Relaxed structures: Fm-3m Au(111) on Pnna GeAsSe(001)

14 cells of Au(111) on 2 of GeAsSe(001), with [1-21] along [100]; the film is strained by +1.1% and +0.1% in the plane and −0.9% along its normal. The learned potential PET-MAD placed the film on the substrate, for up to three pairs of terminations. DFT then relaxed up to 6 Å on each side of the interface, with the rest of the substrate held and the rest of the film rigid, and the same atoms of each slab alone.

The interface (As32Au70Ge32Se32), relaxed in r2SCAN+rVV10:
166
Lattice="5.0911 0 0 0 20.3777 0 0 0 48" pbc="T T F"
Se 4.739 1.583 7.437
Se 2.9 8.609 7.435
Se 4.739 11.772 7.437
Se 2.9 18.798 7.435
As 2.148 4.232 7.713
As 0.402 5.965 7.711
As 2.148 14.42 7.713
As 0.402 16.154 7.711
Ge 3.823 0 8.919
Ge 3.823 10.189 8.919
Ge 1.03 2.556 9.111
Ge 1.521 7.64 9.113
Ge 1.03 12.745 9.111
Ge 1.521 17.829 9.113
Ge 3.821 5.096 9.315
Ge 3.821 15.285 9.315
As 2.145 0.879 10.511
As 0.406 9.315 10.517
As 2.145 11.068 10.511
As 0.406 19.503 10.517
Se 4.718 3.491 10.791
Se 2.925 6.698 10.79
Se 4.718 13.68 10.791
Se 2.925 16.887 10.79
Se 2.181 3.502 13.414
Se 0.365 6.687 13.414
Se 2.181 13.691 13.414
Se 0.365 16.875 13.414
As 4.691 0.873 13.649
As 2.945 9.316 13.649
As 4.691 11.062 13.649
As 2.945 19.505 13.649
Ge 1.273 5.094 14.899
Ge 1.273 15.283 14.899
Ge 3.595 2.547 15.075
Ge 4.041 7.642 15.075
Ge 3.595 12.736 15.075
Ge 4.041 17.831 15.075
Ge 1.273 0 15.251
Ge 1.273 10.189 15.251
As 4.691 4.222 16.501
As 2.945 5.967 16.501
As 4.691 14.411 16.501
As 2.945 16.156 16.501
Se 2.181 1.592 16.736
Se 0.365 8.597 16.736
Se 2.181 11.781 16.736
Se 0.365 18.785 16.736
Se 4.726 1.592 19.335
Se 2.91 8.597 19.335
Se 4.726 11.781 19.335
Se 2.91 18.785 19.335
As 2.146 4.222 19.57
As 0.4 5.967 19.57
As 2.146 14.411 19.57
As 0.4 16.156 19.57
Ge 3.818 0 20.821
Ge 3.818 10.189 20.821
Ge 1.05 2.547 20.997
Ge 1.496 7.642 20.997
Ge 1.05 12.736 20.997
Ge 1.496 17.831 20.997
Ge 3.818 5.094 21.172
Ge 3.818 15.283 21.172
As 2.146 0.873 22.423
As 0.4 9.316 22.423
As 2.146 11.062 22.423
As 0.4 19.505 22.423
Se 4.726 3.502 22.658
Se 2.91 6.687 22.658
Se 4.726 13.691 22.658
Se 2.91 16.875 22.658
Se 0.316 6.604 25.231
Se 2.229 13.763 25.227
Se 2.182 3.528 25.349
As 2.959 9.302 25.338
As 4.672 11.066 25.339
Se 0.362 16.84 25.344
As 4.663 0.882 25.503
As 2.968 19.486 25.5
Ge 1.218 5.109 26.826
Ge 3.995 7.651 26.834
Ge 3.635 12.716 26.834
Ge 1.324 15.258 26.819
Ge 1.27 10.184 26.898
Ge 3.622 2.568 26.995
Ge 4.012 17.799 26.989
Ge 1.27 20.37 27.047
As 2.896 6.069 28.398
Se 0.38 8.61 28.445
Se 2.157 11.759 28.445
As 4.739 14.299 28.393
As 4.641 4.317 28.507
As 2.992 16.051 28.497
Se 2.08 1.616 28.595
Se 0.461 18.745 28.592
Au 2.6 6.557 31.008
Au 5.062 13.812 31.007
Au 2.567 0.702 31.141
Au 0.113 5.073 31.065
Au 2.565 12.364 31.148
Au 2.466 15.291 31.066
Au 0.003 19.654 31.144
Au 0.001 2.171 31.192
Au 2.606 3.635 31.179
Au 0.017 8.004 31.15
Au 2.573 9.457 31.183
Au 0.017 10.91 31.183
Au 5.074 16.728 31.18
Au 2.581 18.184 31.192
Au 4.243 6.518 33.435
Au 1.664 13.826 33.435
Au 4.24 0.707 33.487
Au 1.715 2.181 33.505
Au 4.271 3.646 33.507
Au 1.708 5.1 33.462
Au 1.719 7.961 33.468
Au 4.262 9.438 33.514
Au 1.71 10.905 33.51
Au 4.246 12.383 33.473
Au 4.213 15.243 33.464
Au 1.695 16.706 33.503
Au 4.25 18.168 33.513
Au 1.691 19.647 33.483
Au 0.828 0.706 35.814
Au 3.373 2.161 35.814
Au 0.828 3.617 35.814
Au 3.373 5.072 35.814
Au 0.828 6.528 35.814
Au 3.373 7.983 35.814
Au 0.828 9.439 35.814
Au 3.373 10.895 35.814
Au 0.828 12.35 35.814
Au 3.373 13.806 35.814
Au 0.828 15.261 35.814
Au 3.373 16.717 35.814
Au 0.828 18.172 35.814
Au 3.373 19.628 35.814
Au 2.523 0.701 38.162
Au 5.069 2.157 38.162
Au 2.523 3.612 38.162
Au 5.069 5.068 38.162
Au 2.523 6.523 38.162
Au 5.069 7.979 38.162
Au 2.523 9.434 38.162
Au 5.069 10.89 38.162
Au 2.523 12.346 38.162
Au 5.069 13.801 38.162
Au 2.523 15.257 38.162
Au 5.069 16.712 38.162
Au 2.523 18.168 38.162
Au 5.069 19.623 38.162
Au 4.219 0.702 40.563
Au 1.674 2.157 40.563
Au 4.219 3.613 40.563
Au 1.674 5.069 40.563
Au 4.219 6.524 40.563
Au 1.674 7.98 40.563
Au 4.219 9.435 40.563
Au 1.674 10.891 40.563
Au 4.219 12.346 40.563
Au 1.674 13.802 40.563
Au 4.219 15.257 40.563
Au 1.674 16.713 40.563
Au 4.219 18.168 40.563
Au 1.674 19.624 40.563

The strained slab of Fm-3m Au(111) alone (Au70), relaxed in r2SCAN+rVV10:
70
Lattice="5.0911 0 0 0 20.3777 0 0 0 23.04" pbc="T T F"
Au 2.549 0.716 6.836
Au 0.004 2.171 6.835
Au 2.549 3.627 6.836
Au 0.003 5.082 6.836
Au 2.549 6.538 6.836
Au 0.003 7.993 6.836
Au 2.549 9.449 6.836
Au 0.004 10.904 6.836
Au 2.55 12.36 6.836
Au 0.005 13.815 6.836
Au 2.55 15.271 6.836
Au 0.005 16.727 6.836
Au 2.55 18.182 6.836
Au 0.004 19.638 6.836
Au 4.245 0.713 9.199
Au 1.7 2.168 9.199
Au 4.245 3.623 9.2
Au 1.7 5.079 9.199
Au 4.246 6.535 9.2
Au 1.7 7.99 9.2
Au 4.246 9.446 9.2
Au 1.7 10.901 9.2
Au 4.246 12.357 9.2
Au 1.701 13.812 9.199
Au 4.247 15.268 9.2
Au 1.701 16.724 9.2
Au 4.246 18.179 9.2
Au 1.7 19.635 9.199
Au 0.851 0.71 11.528
Au 3.396 2.166 11.528
Au 0.851 3.621 11.528
Au 3.396 5.077 11.528
Au 0.851 6.532 11.528
Au 3.396 7.988 11.528
Au 0.851 9.443 11.528
Au 3.396 10.899 11.528
Au 0.851 12.354 11.528
Au 3.396 13.81 11.528
Au 0.851 15.266 11.528
Au 3.396 16.721 11.528
Au 0.851 18.177 11.528
Au 3.396 19.632 11.528
Au 2.546 0.706 13.875
Au 0.001 2.161 13.875
Au 2.546 3.617 13.875
Au 0.001 5.072 13.875
Au 2.546 6.528 13.875
Au 0.001 7.983 13.875
Au 2.546 9.439 13.875
Au 0.001 10.895 13.875
Au 2.546 12.35 13.875
Au 0.001 13.806 13.875
Au 2.546 15.261 13.875
Au 0.001 16.717 13.875
Au 2.546 18.172 13.875
Au 0.001 19.628 13.875
Au 4.243 0.706 16.277
Au 1.697 2.162 16.277
Au 4.243 3.617 16.277
Au 1.697 5.073 16.277
Au 4.243 6.529 16.277
Au 1.697 7.984 16.277
Au 4.243 9.44 16.277
Au 1.697 10.895 16.277
Au 4.243 12.351 16.277
Au 1.697 13.806 16.277
Au 4.243 15.262 16.277
Au 1.697 16.717 16.277
Au 4.243 18.173 16.277
Au 1.697 19.628 16.277
